Relaxed crystal structures

Tb2Fe2Si2C (C2/m), relaxed in r2SCAN:
{"group": "C2/m", "cell": {"a": 10.726, "b": 3.947, "c": 6.829, "beta": 130.29}, "sites": [["Tb", "4i", 0.4415, 0, 0.7073], ["Fe", "4i", 0.2006, 0, 0.0976], ["Si", "4i", 0.1598, 0, 0.7152], ["C", "2a", 0, 0, 0]]}

TbFe2SiC (Cmcm), relaxed in r2SCAN:
{"group": "Cmcm", "cell": {"a": 3.62, "b": 10.657, "c": 7.055}, "sites": [["Tb", "4c", 0, 0.5422, 0.25], ["Fe", "8f", 0, 0.8332, 0.0552], ["Si", "4c", 0, 0.2666, 0.25], ["C", "4a", 0, 0, 0]]}

TbFeC (P42/mmc), relaxed in r2SCAN:
{"group": "P4_2/mmc", "cell": {"a": 3.719, "c": 6.966}, "sites": [["Tb", "2e", 0, 0, 0.25], ["Fe", "2b", 0.5, 0.5, 0], ["C", "2c", 0, 0.5, 0]]}

TbFe2Al2B (P4/mmm), relaxed in r2SCAN:
{"group": "P4/mmm", "cell": {"a": 4.001, "c": 5.499}, "sites": [["Tb", "1a", 0, 0, 0], ["Fe", "2e", 0, 0.5, 0.5], ["Al", "2h", 0.5, 0.5, 0.2397], ["B", "1b", 0, 0, 0.5]]}

TbMn2Al2C (P4/mmm), relaxed in r2SCAN:
{"group": "P4/mmm", "cell": {"a": 4.021, "c": 5.653}, "sites": [["Tb", "1a", 0, 0, 0], ["Mn", "2e", 0, 0.5, 0.5], ["Al", "2h", 0.5, 0.5, 0.2232], ["C", "1b", 0, 0, 0.5]]}

TbFeSi (Pnma), relaxed in r2SCAN:
{"group": "Pnma", "cell": {"a": 6.906, "b": 4.085, "c": 7.671}, "sites": [["Tb", "4c", 0.0078, 0.25, 0.6868], ["Fe", "4c", 0.1504, 0.25, 0.0644], ["Si", "4c", 0.7943, 0.25, 0.1048]]}

Tb2FeNiSi2 (Pmn21), relaxed in r2SCAN:
{"group": "Pmn2_1", "cell": {"a": 4.147, "b": 6.935, "c": 7.294}, "sites": [["Tb", "2a", 0, 0.7396, 0.693], ["Tb", "2a", 0, 0.2508, 0.8049], ["Fe", "2a", 0, 0.9111, 0.0707], ["Ni", "2a", 0, 0.4078, 0.4291], ["Si", "2a", 0, 0.5543, 0.0938], ["Si", "2a", 0, 0.0469, 0.3956]]}

TbFeSi (I41md), relaxed in r2SCAN:
{"group": "I4_1md", "cell": {"a": 4.065, "c": 13.891}, "sites": [["Tb", "4a", 0, 0, 0], ["Fe", "4a", 0, 0, 0.5808], ["Si", "4a", 0, 0, 0.4138]]}

Tb3Fe2Si3 (Cmcm), relaxed in r2SCAN:
{"group": "Cmcm", "cell": {"a": 4.147, "b": 10.579, "c": 13.853}, "sites": [["Tb", "8f", 0, 0.4195, 0.1128], ["Tb", "4c", 0, 0.1341, 0.25], ["Fe", "8f", 0, 0.7144, 0.0823], ["Si", "8f", 0, 0.1197, 0.04], ["Si", "4c", 0, 0.827, 0.25]]}

Tb2FeCoSi2 (Pmn21), relaxed in r2SCAN:
{"group": "Pmn2_1", "cell": {"a": 4.218, "b": 6.987, "c": 7.068}, "sites": [["Tb", "2a", 0, 0.7312, 0.69], ["Tb", "2a", 0, 0.2438, 0.8013], ["Fe", "2a", 0, 0.9133, 0.0729], ["Co", "2a", 0, 0.4056, 0.4265], ["Si", "2a", 0, 0.5542, 0.0943], ["Si", "2a", 0, 0.0538, 0.3948]]}
